Relaxed structures from a DFT study of interstitial H near the interface of amorphous HfO2 on amorphous In2O3

They can include metastable forms and reference structures, such as a clean host or a free molecule. Learned potentials proposed many of the starting structures, and made any amorphous part.

A periodic cell (HHf40In52O158, charge -1), relaxed in r2SCAN:
251
Lattice="11 0 0 0 11 0 0 0 26.2338" pbc="T T T"
O 5.895 9.488 0.144
Hf 7.689 8.146 0.171
Hf 5.473 5.559 0.301
O 9.513 7.168 0.271
O 10.969 4.571 0.422
O 1.08 0.813 0.522
In 9.831 0.23 0.616
In 1.795 5.674 0.629
O 3.816 6.556 0.612
O 7.745 0.853 0.695
O 2.712 3.665 0.957
O 2.738 9.561 1.147
In 5.765 0.361 1.34
In 0.758 2.853 1.301
O 3.795 1.249 1.55
In 4.509 8.392 1.546
O 6.434 7.22 1.607
O 8.583 9.354 1.648
H 1.997 8.261 1.692
O 9.886 1.996 1.842
In 10.538 8.398 1.916
In 7.926 2.936 2.017
O 5.57 4.61 2.042
O 1.485 7.502 2.099
In 2.127 0.164 2.431
O 6.122 2.004 2.609
In 4.195 3.061 2.678
O 8.268 4.856 2.826
O 1.114 5.024 2.821
O 5.473 9.966 2.973
O 0.141 10.26 3.012
O 1.382 2.023 3.193
In 7.411 9.217 3.346
In 6.484 5.93 3.432
In 10.143 5.361 3.546
O 4.247 7.453 3.459
In 2.385 6.472 3.847
O 10.083 7.485 3.754
In 10.273 1.475 3.876
O 8.245 2.141 4.088
O 3.524 4.498 4.154
O 7.189 7.568 4.462
O 2.635 10.583 4.459
In 6.354 1.06 4.598
O 4.37 1.999 4.625
O 10.476 3.489 4.621
In 1.595 3.639 4.608
In 4.178 9.048 4.883
O 7.833 10.535 4.872
In 0.739 9.62 5.004
O 2.197 8.084 5.295
O 6.429 5.002 5.39
In 8.307 3.615 5.6
O 9.26 5.502 5.621
O 1.325 5.587 5.579
O 10.666 0.51 5.656
In 8.958 7.527 5.655
In 4.786 3.726 5.82
In 3.19 0.871 6.121
O 5.07 10.665 6.112
O 6.691 2.41 6.274
O 1.82 2.552 6.374
O 10.329 8.936 6.458
In 8.948 10.583 6.641
O 4.585 7.899 6.664
In 10.793 4.981 6.992
In 2.638 6.757 7.03
In 6.019 6.333 7.148
O 7.557 7.899 7.166
O 4.186 5.189 7.254
O 9.655 3.153 7.393
In 0.329 1.604 7.51
O 4.191 2.329 7.459
O 1.861 10.905 7.604
In 5.989 1.384 7.926
In 5.699 9.332 7.88
O 7.38 10.764 8.081
O 1.579 5.045 8.155
O 10.07 6.488 8.268
O 10.098 0.139 8.378
In 2.979 3.626 8.555
O 7.3 5.145 8.591
O 1.684 7.732 8.595
In 0.367 9.32 8.556
O 4.691 10.95 9.028
In 8.26 7.193 9.076
O 5.955 7.642 9.121
In 8.713 3.514 9.334
O 1.501 2.185 9.353
In 2.649 0.36 9.606
O 6.623 2.385 9.65
In 0.676 6.11 9.695
O 9.564 8.873 9.687
O 10.444 4.407 10.008
In 8.616 10.821 9.985
O 4.055 4.186 10.203
In 6.047 4.492 10.179
O 1.319 10.013 10.461
O 9.345 1.825 10.636
In 5.568 0.821 10.897
O 6.666 10.006 10.887
In 0.364 2.902 11.079
O 7.928 7.319 11.188
In 5.679 8.01 11.172
O 7.843 4.277 11.315
O 3.577 7.434 11.253
O 3.585 1.125 11.367
O 0.474 7.161 11.459
O 1.682 4.719 11.563
O 5.739 5.903 11.744
In 9.7 8.282 11.798
In 2.009 8.618 11.84
In 3.661 5.42 11.957
O 9.042 10.298 12.058
In 8.286 2.592 12.425
O 6.732 1.201 12.532
O 0.963 1.607 12.742
In 7.681 5.877 12.736
O 10.239 3.687 12.89
In 0.229 5.517 12.937
In 3.041 2.256 13.046
O 4.469 3.706 13.13
O 5.837 8.66 13.217
In 7.2 10.251 13.205
In 10.53 0.028 13.268
O 0.206 9.064 13.303
O 9.515 6.804 13.408
O 3.121 9.069 13.554
O 9.277 1.569 14.016
O 7.218 3.502 14.182
O 1.62 3.925 14.245
O 3.987 6.089 14.172
O 3.652 1.021 14.611
Hf 0.13 2.664 14.603
O 6.731 6.032 14.581
O 0.789 6.436 14.746
Hf 4.528 8.094 14.717
O 8.714 9.259 14.689
Hf 5.413 4.331 14.801
In 2.245 10.432 14.818
O 0.506 0.55 15.133
Hf 10.447 8.038 15.106
O 6.901 0.356 15.15
Hf 2.439 5.511 15.522
Hf 7.946 2.211 15.605
O 9.698 3.647 15.658
O 1.209 8.828 15.726
O 3.609 3.864 15.942
O 6.156 8.419 15.881
O 3.86 9.76 16.086
Hf 4.934 0.626 16.184
O 5.91 2.608 16.261
O 9.252 6.543 16.277
O 3.35 7.18 16.347
Hf 7.161 6.839 16.438
Hf 8.088 10.078 16.47
O 9.145 0.835 16.585
O 0.904 2.449 16.611
O 5.713 5.366 16.711
O 10.065 9.395 16.889
Hf 9.412 4.748 17.288
Hf 0.099 0.753 17.377
O 1.749 5.063 17.376
Hf 2.286 8.527 17.382
O 8.053 3.238 17.47
O 6.255 10.717 17.474
O 3.678 1.174 17.628
Hf 2.586 3.125 17.638
O 7.857 8.37 17.763
O 1.541 10.419 17.872
Hf 6.253 3.987 17.993
O 0.674 7.492 18.148
O 7.662 5.619 18.245
O 4.415 3.441 18.557
O 10.623 4.45 18.794
Hf 9.918 8.613 18.781
O 8.493 10.38 18.805
O 10.1 1.546 19.024
O 1.515 1.667 18.957
Hf 6.584 9.663 19.105
O 3.181 9.03 19.213
Hf 2.938 0.148 19.361
Hf 1.227 5.822 19.368
O 5.853 7.825 19.386
O 2.146 3.888 19.636
O 3.171 6.255 19.59
O 9.097 7.163 19.89
O 4.98 10.713 19.898
Hf 0.259 2.916 20.117
O 6.156 4.456 20.082
Hf 7.168 6.387 20.205
O 10.517 9.865 20.232
Hf 8.963 0.581 20.407
Hf 4.106 3.659 20.52
Hf 4.044 7.66 20.526
O 7.227 1.778 20.572
O 0.553 7.386 20.679
O 3.678 1.694 20.781
O 7.206 10.217 21.036
O 0.307 4.89 21.191
O 1.944 10.728 21.203
O 9.607 2.465 21.324
O 8.453 5.113 21.283
Hf 5.649 0.756 21.52
O 5.498 6.627 21.527
Hf 0.865 9.075 21.727
Hf 7.471 3.466 21.809
Hf 9.926 6.507 21.83
O 1.107 2.445 21.987
O 3.217 4.711 21.983
O 7.829 7.569 21.972
O 5.398 2.829 22.137
O 2.809 8.032 22.074
O 9.356 0.092 22.35
O 10.035 8.497 22.632
O 4.273 10.905 22.701
Hf 2.502 1.043 22.798
Hf 8.065 9.533 22.852
Hf 1.341 4.423 23.021
O 6.49 4.752 23.191
O 0.645 6.419 23.24
Hf 10.262 1.754 23.26
Hf 6.537 6.769 23.375
O 6.806 0.287 23.474
O 8.248 2.739 23.476
Hf 4.47 4.378 23.608
O 6.172 8.799 23.592
O 0.847 0.548 23.801
O 3.024 2.798 23.797
O 1.161 8.988 23.833
O 9.192 6.259 23.888
O 10.786 3.615 24.014
O 4.61 6.406 24.04
Hf 2.646 7.279 24.038
O 2.526 5.202 24.502
Hf 5.053 10.277 24.506
Hf 10.482 7.84 24.69
O 8.59 8.983 24.768
O 3.166 0.407 24.858
O 3.53 8.911 24.892
O 9.396 1.078 24.985
Hf 7.468 1.741 25.07
In 9.402 4.714 25.303
O 6.902 6.526 25.423
O 5.507 1.134 25.528
O 4.978 3.9 25.51
Hf 1.791 10.079 25.521
O 1.283 7.32 25.635
In 3.58 2.234 25.851
O 7.878 3.533 26.128
O 10.879 9.484 26.225

A periodic cell (HHf40In52O158, charge -1), relaxed in r2SCAN:
251
Lattice="11 0 0 0 11 0 0 0 26.2338" pbc="T T T"
O 5.89 9.452 0.13
O 9.512 7.094 0.185
Hf 7.67 8.132 0.184
Hf 5.527 5.539 0.334
H 1.567 7.794 0.305
O 0.018 4.529 0.37
O 1.041 0.822 0.514
In 9.827 0.187 0.64
O 3.848 6.515 0.55
O 7.748 0.793 0.697
In 1.852 5.554 0.677
O 2.727 3.611 0.987
O 2.755 9.651 1.026
In 5.748 0.315 1.343
In 0.734 2.843 1.373
In 4.369 8.36 1.531
O 3.793 1.236 1.554
O 6.437 7.193 1.602
O 8.643 9.266 1.65
O 9.86 1.964 1.877
In 7.912 2.923 2.041
O 1.479 7.285 1.999
In 10.644 8.325 1.95
O 5.587 4.568 2.064
In 2.123 0.114 2.423
O 6.126 1.952 2.612
In 4.205 3.021 2.699
O 1.042 4.795 2.846
O 8.265 4.849 2.825
O 5.452 9.912 2.962
O 0.162 10.195 3.004
O 1.352 1.938 3.232
In 7.407 9.19 3.319
In 6.465 5.919 3.449
O 4.232 7.396 3.439
In 10.131 5.312 3.591
In 2.31 6.451 3.78
O 10.106 7.436 3.788
In 10.245 1.461 3.913
O 8.222 2.141 4.112
O 3.507 4.469 4.146
O 7.185 7.558 4.461
O 2.643 10.548 4.462
In 6.353 1.028 4.613
O 4.372 1.97 4.638
In 1.592 3.585 4.623
O 10.457 3.445 4.73
O 7.85 10.512 4.846
In 4.177 9.002 4.859
In 0.742 9.593 5.008
O 2.189 8.049 5.267
O 6.409 4.983 5.402
In 8.284 3.591 5.643
O 9.219 5.48 5.639
O 1.304 5.565 5.55
O 10.662 0.472 5.668
In 8.952 7.51 5.656
In 4.768 3.705 5.825
In 3.193 0.833 6.127
O 5.074 10.63 6.105
O 6.674 2.385 6.29
O 1.825 2.518 6.393
O 10.329 8.912 6.467
In 8.938 10.549 6.643
O 4.574 7.872 6.653
In 10.78 4.946 6.97
In 2.619 6.728 6.994
In 6.004 6.314 7.155
O 7.546 7.888 7.164
O 4.166 5.167 7.255
O 9.642 3.129 7.432
In 0.319 1.583 7.517
O 4.184 2.303 7.471
O 1.856 10.881 7.613
In 5.982 1.367 7.947
In 5.689 9.312 7.867
O 1.556 5.016 8.14
O 7.373 10.745 8.083
O 10.051 6.453 8.255
O 10.09 0.119 8.382
In 2.968 3.61 8.554
O 7.288 5.129 8.595
O 1.676 7.707 8.569
In 0.37 9.307 8.551
O 4.687 10.926 9.037
In 8.252 7.18 9.07
O 5.946 7.63 9.119
O 1.491 2.17 9.359
In 8.716 3.516 9.355
In 2.647 0.348 9.61
O 6.615 2.367 9.669
In 0.66 6.106 9.671
O 9.565 8.854 9.683
In 8.615 10.808 9.984
O 10.436 4.417 10.053
O 4.045 4.181 10.2
In 6.038 4.473 10.184
O 1.318 9.995 10.46
O 9.346 1.817 10.645
In 5.561 0.805 10.909
O 6.667 9.996 10.895
In 0.364 2.891 11.086
O 7.927 7.309 11.184
In 5.68 8.001 11.171
O 7.835 4.264 11.321
O 3.578 7.429 11.258
O 3.579 1.12 11.371
O 0.48 7.146 11.449
O 1.692 4.689 11.584
O 5.738 5.894 11.745
In 9.704 8.271 11.79
In 2.008 8.608 11.845
In 3.66 5.415 11.956
O 9.046 10.287 12.057
In 8.283 2.58 12.43
O 6.729 1.19 12.54
O 0.961 1.599 12.75
In 7.682 5.87 12.733
O 10.235 3.68 12.902
In 0.228 5.508 12.927
In 3.035 2.263 13.045
O 4.471 3.704 13.135
O 5.835 8.653 13.219
In 7.202 10.241 13.205
In 10.526 0.022 13.272
O 0.208 9.058 13.301
O 9.517 6.801 13.404
O 3.12 9.067 13.559
O 9.274 1.562 14.023
O 7.217 3.504 14.185
O 3.991 6.089 14.178
O 1.621 3.919 14.258
O 3.65 1.024 14.609
Hf 0.129 2.662 14.606
O 6.738 6.034 14.581
O 0.793 6.437 14.733
Hf 4.528 8.094 14.719
O 8.713 9.256 14.689
Hf 5.412 4.337 14.801
In 2.244 10.434 14.817
O 0.504 0.548 15.14
Hf 10.452 8.035 15.099
O 6.901 0.36 15.151
Hf 2.436 5.514 15.523
Hf 7.946 2.216 15.609
O 9.698 3.648 15.663
O 1.21 8.826 15.73
O 6.156 8.422 15.885
O 3.609 3.873 15.951
O 3.857 9.765 16.09
Hf 4.931 0.634 16.18
O 5.908 2.612 16.264
O 9.262 6.547 16.278
Hf 7.168 6.843 16.432
O 3.349 7.183 16.352
Hf 8.09 10.085 16.466
O 9.144 0.842 16.592
O 0.901 2.453 16.618
O 5.715 5.374 16.711
O 10.069 9.407 16.885
Hf 9.419 4.752 17.293
Hf 0.097 0.759 17.381
O 1.736 5.072 17.377
Hf 2.293 8.537 17.384
O 8.053 3.245 17.474
O 6.255 10.725 17.469
O 3.674 1.184 17.625
Hf 2.581 3.137 17.642
O 7.865 8.379 17.765
O 1.541 10.428 17.879
Hf 6.251 3.992 17.991
O 7.668 5.625 18.235
O 0.681 7.511 18.17
O 4.411 3.448 18.562
O 10.62 4.468 18.816
Hf 9.914 8.628 18.771
O 8.493 10.394 18.808
O 10.104 1.561 19.031
O 1.517 1.681 18.965
Hf 6.583 9.684 19.102
O 3.196 9.043 19.212
Hf 2.939 0.164 19.358
Hf 1.227 5.839 19.381
O 5.858 7.843 19.369
O 2.14 3.906 19.642
O 3.18 6.259 19.579
O 9.132 7.152 19.877
O 4.984 10.748 19.886
Hf 0.26 2.932 20.127
O 6.16 4.468 20.072
Hf 7.183 6.4 20.181
O 10.518 9.871 20.231
Hf 8.961 0.605 20.409
Hf 4.104 3.689 20.522
Hf 4.064 7.662 20.508
O 7.228 1.799 20.568
O 0.582 7.396 20.718
O 3.667 1.718 20.79
O 7.201 10.246 21.033
O 0.313 4.919 21.223
O 1.945 10.748 21.204
O 9.603 2.489 21.327
O 8.445 5.132 21.284
Hf 5.646 0.779 21.514
O 5.523 6.627 21.5
Hf 0.859 9.105 21.726
Hf 7.472 3.479 21.814
Hf 9.924 6.52 21.829
O 7.83 7.61 21.929
O 1.1 2.468 21.999
O 3.208 4.74 21.984
O 5.39 2.85 22.131
O 2.83 8.051 22.059
O 9.362 0.112 22.349
O 10.026 8.524 22.627
O 4.281 10.913 22.687
Hf 2.521 1.082 22.781
Hf 8.052 9.559 22.842
Hf 1.334 4.438 23.055
O 6.493 4.755 23.195
Hf 10.254 1.782 23.273
O 0.63 6.452 23.334
Hf 6.583 6.771 23.351
O 6.807 0.288 23.482
O 8.23 2.71 23.47
Hf 4.47 4.41 23.606
O 6.18 8.8 23.58
O 0.864 0.569 23.801
O 3.001 2.845 23.802
O 9.132 6.286 23.835
O 1.158 8.991 23.839
O 10.742 3.658 23.997
O 4.622 6.446 23.961
Hf 2.704 7.312 23.98
O 2.543 5.246 24.513
Hf 5.071 10.28 24.501
Hf 10.433 7.895 24.662
O 3.197 0.464 24.814
O 8.585 8.988 24.764
O 3.517 8.938 24.855
O 9.413 1.077 25.002
Hf 7.487 1.744 25.097
In 9.397 4.811 25.352
O 6.905 6.517 25.407
O 5.526 1.131 25.543
O 4.988 3.914 25.502
Hf 1.775 10.2 25.472
O 1.338 7.325 25.7
In 3.615 2.247 25.857
O 7.891 3.539 26.143
O 10.898 9.442 26.202

A periodic cell (HHf40In52O158, charge +1), relaxed in r2SCAN:
251
Lattice="11 0 0 0 11 0 0 0 26.2338" pbc="T T T"
O 10.92 9.461 0.013
O 7.755 3.843 0.065
O 9.571 7.103 0.214
Hf 7.752 8.161 0.184
O 5.937 9.455 0.218
O 0.049 4.56 0.412
Hf 6.091 5.163 0.356
O 4.214 6.443 0.388
In 1.879 5.675 0.464
In 9.901 0.225 0.632
O 1.123 0.767 0.605
O 7.749 0.944 0.782
O 2.745 3.681 0.997
O 2.94 9.588 1.147
In 5.744 0.317 1.402
In 0.805 2.911 1.472
In 4.549 8.257 1.523
O 3.794 1.25 1.612
O 8.721 9.345 1.635
O 6.656 7.119 1.659
O 9.95 1.963 1.912
In 10.781 8.244 1.881
O 1.599 7.139 2.018
In 7.96 2.779 2.136
O 5.56 4.566 2.158
In 2.169 0.083 2.466
O 6.106 1.941 2.707
In 4.185 3.016 2.741
O 0.995 4.683 2.942
O 0.269 10.08 3.048
O 8.218 4.665 3.068
O 5.602 9.937 3.087
O 1.411 1.896 3.316
In 7.556 9.097 3.309
O 4.349 7.313 3.424
In 6.425 5.922 3.522
In 10.13 5.275 3.636
O 10.035 7.4 3.709
In 2.366 6.337 3.776
In 10.325 1.384 3.936
O 8.275 1.919 4.135
O 3.495 4.442 4.206
O 7.184 7.542 4.529
O 2.717 10.479 4.505
In 6.347 0.889 4.621
O 4.354 1.936 4.678
In 1.564 3.552 4.71
O 10.424 3.358 4.781
In 4.261 8.945 4.846
O 7.88 10.369 4.915
In 0.822 9.514 5.034
O 2.271 7.959 5.231
In 8.304 3.528 5.543
O 6.413 4.958 5.453
O 1.264 5.537 5.587
O 10.731 0.39 5.685
O 9.243 5.437 5.69
In 8.968 7.459 5.676
In 4.801 3.653 5.849
In 3.213 0.794 6.145
O 5.122 10.608 6.122
O 6.691 2.337 6.242
O 1.84 2.485 6.462
O 10.377 8.834 6.453
O 4.621 7.849 6.648
In 8.994 10.489 6.646
In 2.625 6.666 6.99
In 10.757 4.894 7.062
In 6.018 6.279 7.185
O 7.587 7.848 7.206
O 4.177 5.133 7.258
O 9.625 3.048 7.421
In 0.327 1.527 7.539
O 4.211 2.266 7.485
O 1.886 10.824 7.597
In 6.011 1.317 7.905
In 5.743 9.268 7.877
O 1.581 4.975 8.148
O 7.411 10.717 8.059
O 10.098 6.456 8.305
O 10.12 0.045 8.381
In 2.967 3.55 8.559
O 7.287 5.095 8.599
O 1.712 7.654 8.566
In 0.371 9.213 8.581
O 4.711 10.883 8.995
In 8.276 7.121 9.103
O 5.937 7.58 9.12
In 8.687 3.441 9.333
O 1.504 2.103 9.364
In 2.663 0.279 9.587
O 6.628 2.332 9.624
In 0.722 6.034 9.725
O 9.561 8.823 9.698
O 10.457 4.317 9.916
In 8.626 10.765 9.988
O 4.042 4.135 10.2
In 6.031 4.443 10.188
O 1.337 9.939 10.434
O 9.331 1.765 10.623
O 6.689 9.958 10.827
In 5.582 0.75 10.866
In 0.347 2.864 11.071
O 7.918 7.266 11.193
In 5.684 7.962 11.174
O 3.603 1.063 11.321
O 7.841 4.236 11.281
O 3.567 7.412 11.266
O 1.655 4.718 11.51
O 0.455 7.134 11.451
O 5.731 5.856 11.746
In 9.681 8.251 11.814
In 1.989 8.583 11.875
In 3.643 5.399 11.951
O 9.03 10.274 12.062
In 8.268 2.559 12.409
O 6.715 1.168 12.506
O 0.972 1.601 12.737
O 10.219 3.674 12.84
In 7.679 5.815 12.75
In 3.057 2.202 12.989
In 0.224 5.5 12.953
O 4.419 3.699 13.12
O 5.819 8.673 13.185
In 7.195 10.241 13.227
In 10.489 0.005 13.314
O 0.195 9.053 13.282
O 9.497 6.782 13.413
O 3.111 9.093 13.557
O 9.26 1.577 14.008
O 7.191 3.532 14.132
O 1.552 3.998 14.231
O 3.977 6.1 14.163
O 3.656 1.03 14.588
Hf 0.112 2.681 14.591
O 6.712 6.058 14.575
O 0.784 6.489 14.727
Hf 4.517 8.114 14.71
O 8.725 9.306 14.681
Hf 5.376 4.359 14.789
In 2.236 10.467 14.818
O 6.884 0.387 15.14
O 0.491 0.578 15.131
Hf 10.435 8.05 15.112
Hf 2.416 5.544 15.515
Hf 7.921 2.254 15.588
O 9.668 3.683 15.619
O 1.178 8.874 15.708
O 6.158 8.467 15.848
O 3.569 3.889 15.92
O 3.846 9.792 16.089
Hf 4.922 0.657 16.181
O 5.886 2.649 16.233
O 9.236 6.581 16.265
O 3.333 7.219 16.328
Hf 7.146 6.879 16.426
Hf 8.075 10.117 16.472
O 9.112 0.885 16.589
O 0.86 2.489 16.601
O 5.686 5.408 16.693
O 10.049 9.456 16.908
Hf 9.397 4.779 17.266
Hf 0.054 0.801 17.393
O 8.028 3.283 17.444
O 1.722 5.104 17.368
Hf 2.267 8.572 17.352
O 6.253 10.763 17.475
O 3.643 1.23 17.602
Hf 2.552 3.161 17.629
O 7.841 8.421 17.759
O 1.516 10.467 17.846
Hf 6.228 4.036 17.979
O 0.66 7.53 18.123
O 7.65 5.661 18.223
O 4.376 3.524 18.53
O 10.591 4.502 18.795
Hf 9.921 8.666 18.794
O 1.461 1.709 18.947
O 8.477 10.42 18.85
O 10.049 1.61 19.048
Hf 6.577 9.714 19.113
O 3.135 9.055 19.189
Hf 2.882 0.198 19.32
Hf 1.196 5.866 19.351
O 5.837 7.878 19.359
O 2.094 3.926 19.632
O 3.175 6.217 19.611
O 4.92 10.767 19.816
O 9.078 7.212 19.884
Hf 0.217 2.971 20.131
O 6.128 4.525 20.052
Hf 7.157 6.434 20.176
O 10.529 9.947 20.225
Hf 8.912 0.658 20.44
Hf 4.06 3.812 20.49
Hf 4.032 7.689 20.464
O 7.19 1.869 20.592
O 0.528 7.45 20.647
O 3.68 1.793 20.683
O 7.122 10.328 21.079
O 0.27 4.948 21.195
O 1.976 10.807 21.214
O 8.404 5.175 21.302
Hf 5.512 0.898 21.359
O 9.567 2.539 21.366
O 5.48 6.658 21.487
Hf 0.853 9.155 21.688
Hf 9.901 6.57 21.816
Hf 7.427 3.539 21.855
O 1.1 2.522 22.001
O 3.164 4.777 22.026
O 7.805 7.634 21.965
O 2.799 8.133 21.983
O 5.328 2.949 22.106
O 9.318 0.162 22.374
O 10.034 8.563 22.613
O 4.37 0.075 22.751
Hf 2.454 1.085 22.844
Hf 8.053 9.587 22.878
Hf 1.3 4.47 23.018
O 6.449 4.806 23.247
O 0.673 6.499 23.207
Hf 10.226 1.83 23.299
Hf 6.481 6.837 23.334
O 8.15 2.782 23.545
Hf 4.434 4.412 23.635
O 6.157 8.844 23.593
O 6.944 0.227 23.776
O 0.79 0.649 23.79
O 1.19 9.083 23.788
O 3.009 2.83 23.852
O 9.242 6.319 23.864
O 4.532 6.485 23.938
Hf 2.61 7.348 23.891
O 10.722 3.711 24.006
O 2.495 5.258 24.54
Hf 5.064 10.308 24.536
Hf 10.511 7.915 24.644
O 8.64 9.019 24.782
O 3.126 0.378 24.867
O 3.586 8.879 24.862
O 9.411 1.211 25.085
Hf 7.438 1.704 25.095
In 9.465 4.866 25.376
O 6.913 6.599 25.376
O 5.017 3.883 25.521
O 5.465 1.139 25.625
O 1.371 7.454 25.589
Hf 1.876 9.969 25.636
H 4.292 6.689 25.669
In 3.538 2.207 25.893

A periodic cell (HHf40In52O158, charge +1), relaxed in r2SCAN:
251
Lattice="11 0 0 0 11 0 0 0 26.2338" pbc="T T T"
O 10.898 9.449 0.008
O 9.503 7.127 0.238
Hf 7.683 8.128 0.207
O 5.828 9.458 0.241
Hf 5.555 5.504 0.349
H 1.532 7.784 0.325
O 10.993 4.524 0.407
O 1.042 0.825 0.536
In 9.813 0.187 0.629
In 1.847 5.533 0.623
O 3.855 6.46 0.551
O 7.738 0.823 0.728
O 2.725 3.606 1.008
O 2.731 9.662 1.054
In 5.741 0.333 1.384
In 0.737 2.839 1.391
In 4.308 8.325 1.42
O 3.786 1.237 1.586
O 6.472 7.192 1.65
O 8.644 9.301 1.682
O 9.884 1.936 1.89
In 7.934 2.866 2.038
O 1.464 7.265 1.993
In 10.641 8.329 1.961
O 5.578 4.595 2.108
In 2.118 0.12 2.441
O 6.112 2.003 2.625
In 4.197 3.036 2.712
O 1.057 4.789 2.869
O 8.296 4.762 2.907
O 0.178 10.182 3.067
O 5.598 10.145 3.203
O 1.365 1.938 3.26
In 6.552 5.89 3.449
O 4.185 7.535 3.376
In 7.444 9.156 3.352
In 10.165 5.303 3.618
In 2.322 6.461 3.764
O 10.061 7.424 3.786
In 10.272 1.412 3.917
O 8.238 2.03 4.099
O 3.507 4.494 4.167
O 7.176 7.535 4.503
O 2.655 10.556 4.493
In 6.336 0.943 4.572
O 4.354 1.975 4.647
In 1.587 3.595 4.644
O 10.446 3.409 4.722
In 4.199 9.038 4.864
O 7.891 10.44 4.916
In 0.774 9.594 5.056
O 2.208 8.038 5.278
O 6.434 4.966 5.408
O 1.267 5.572 5.549
In 8.306 3.541 5.58
O 10.687 0.459 5.693
O 9.23 5.451 5.664
In 8.966 7.482 5.68
In 4.795 3.697 5.815
In 3.193 0.854 6.138
O 6.682 2.347 6.24
O 5.076 10.653 6.155
O 1.819 2.531 6.419
O 10.348 8.886 6.476
O 4.602 7.884 6.634
In 8.966 10.531 6.668
In 10.766 4.928 7.022
In 2.619 6.713 6.986
In 6.016 6.313 7.147
O 4.18 5.175 7.229
O 7.571 7.867 7.186
O 9.626 3.089 7.41
In 0.323 1.566 7.532
O 4.198 2.317 7.463
O 1.868 10.871 7.598
In 5.985 1.343 7.9
In 5.701 9.303 7.886
O 1.577 5.014 8.126
O 7.383 10.735 8.077
O 10.079 6.465 8.282
O 10.105 0.093 8.394
In 2.966 3.595 8.55
O 7.281 5.122 8.585
O 1.692 7.687 8.567
In 0.363 9.259 8.582
O 4.691 10.925 9.015
In 8.264 7.15 9.09
O 5.934 7.614 9.113
In 8.689 3.472 9.338
O 1.501 2.147 9.353
In 2.649 0.323 9.602
O 6.618 2.359 9.618
In 0.704 6.061 9.707
O 9.553 8.846 9.69
O 10.457 4.343 9.933
In 8.613 10.79 9.997
O 4.041 4.175 10.187
In 6.032 4.469 10.18
O 1.336 9.966 10.441
O 9.325 1.794 10.627
O 6.672 9.985 10.846
In 5.57 0.789 10.882
In 0.349 2.881 11.08
O 7.918 7.288 11.185
In 5.677 7.985 11.173
O 3.591 1.11 11.338
O 7.838 4.254 11.288
O 3.566 7.421 11.257
O 0.455 7.149 11.444
O 1.66 4.729 11.519
O 5.732 5.878 11.741
In 9.684 8.264 11.811
In 1.994 8.595 11.87
In 3.648 5.41 11.961
O 9.036 10.283 12.06
In 8.276 2.579 12.424
O 6.727 1.182 12.511
O 0.962 1.6 12.738
In 7.674 5.845 12.744
O 10.227 3.683 12.859
In 0.228 5.51 12.949
In 3.042 2.228 13.029
O 4.44 3.702 13.122
O 5.829 8.666 13.196
In 7.196 10.246 13.223
In 10.495 0.003 13.32
O 0.209 9.053 13.293
O 9.502 6.79 13.408
O 3.119 9.075 13.559
O 9.272 1.577 14.015
O 7.204 3.511 14.159
O 1.59 3.961 14.229
O 3.981 6.093 14.172
O 3.651 1.02 14.601
Hf 0.125 2.673 14.601
O 6.719 6.039 14.58
O 0.788 6.461 14.737
Hf 4.527 8.104 14.723
O 8.735 9.299 14.674
Hf 5.393 4.341 14.801
In 2.244 10.438 14.829
O 6.896 0.372 15.145
O 0.506 0.563 15.137
Hf 10.445 8.043 15.118
Hf 2.428 5.53 15.529
Hf 7.939 2.231 15.605
O 9.688 3.664 15.645
O 1.199 8.842 15.735
O 3.588 3.877 15.94
O 6.177 8.443 15.857
O 3.862 9.771 16.091
Hf 4.926 0.643 16.188
O 5.901 2.627 16.253
O 9.246 6.557 16.277
O 3.344 7.2 16.345
Hf 7.158 6.851 16.437
Hf 8.081 10.093 16.472
O 9.137 0.853 16.588
O 0.89 2.47 16.609
O 5.704 5.379 16.709
O 10.052 9.403 16.891
Hf 9.413 4.759 17.29
Hf 0.09 0.779 17.389
O 1.732 5.086 17.384
Hf 2.281 8.546 17.392
O 8.046 3.257 17.466
O 6.252 10.737 17.471
O 3.663 1.195 17.625
Hf 2.571 3.149 17.647
O 7.847 8.387 17.772
O 1.53 10.439 17.879
Hf 6.244 4.003 17.995
O 7.66 5.634 18.241
O 0.67 7.521 18.176
O 4.4 3.463 18.564
O 10.609 4.476 18.818
Hf 9.9 8.637 18.785
O 8.483 10.401 18.82
O 10.091 1.569 19.041
O 1.503 1.695 18.961
Hf 6.573 9.695 19.111
O 3.183 9.054 19.217
Hf 2.926 0.175 19.361
Hf 1.215 5.848 19.387
O 5.847 7.855 19.384
O 3.169 6.263 19.596
O 2.128 3.914 19.653
O 9.112 7.168 19.899
O 4.971 10.765 19.887
Hf 0.245 2.943 20.134
O 6.15 4.478 20.08
Hf 7.17 6.409 20.191
O 10.505 9.882 20.246
Hf 8.95 0.61 20.422
Hf 4.09 3.708 20.525
Hf 4.05 7.674 20.514
O 7.218 1.807 20.591
O 0.565 7.407 20.726
O 3.658 1.73 20.801
O 7.183 10.252 21.055
O 0.296 4.926 21.234
O 1.937 10.758 21.214
O 9.593 2.494 21.344
O 8.429 5.147 21.308
Hf 5.628 0.794 21.512
O 5.508 6.637 21.513
Hf 0.844 9.116 21.733
Hf 7.459 3.491 21.831
Hf 9.914 6.529 21.841
O 1.089 2.472 22.012
O 3.195 4.747 22.006
O 7.814 7.62 21.963
O 5.377 2.867 22.145
O 2.82 8.069 22.071
O 9.35 0.118 22.367
O 10.014 8.53 22.649
O 4.28 10.919 22.71
Hf 2.51 1.089 22.787
Hf 8.042 9.566 22.863
Hf 1.327 4.444 23.058
O 6.484 4.763 23.229
Hf 10.247 1.785 23.278
O 0.636 6.462 23.337
Hf 6.547 6.782 23.361
O 6.8 0.301 23.517
O 8.229 2.739 23.497
Hf 4.46 4.407 23.619
O 6.179 8.81 23.648
O 0.858 0.575 23.822
O 2.996 2.845 23.821
O 9.152 6.29 23.878
O 1.145 8.999 23.857
O 10.749 3.652 24.019
O 4.594 6.447 23.965
Hf 2.687 7.318 23.982
O 2.519 5.245 24.546
Hf 5.055 10.299 24.517
Hf 10.424 7.896 24.676
O 3.189 0.464 24.833
O 8.588 9.01 24.799
O 3.506 8.931 24.9
O 9.395 1.088 25.015
Hf 7.47 1.747 25.098
In 9.396 4.767 25.338
O 6.885 6.542 25.429
O 4.983 3.902 25.523
Hf 1.759 10.209 25.476
O 5.516 1.125 25.577
O 1.319 7.326 25.71
In 3.606 2.241 25.871
O 7.868 3.558 26.172
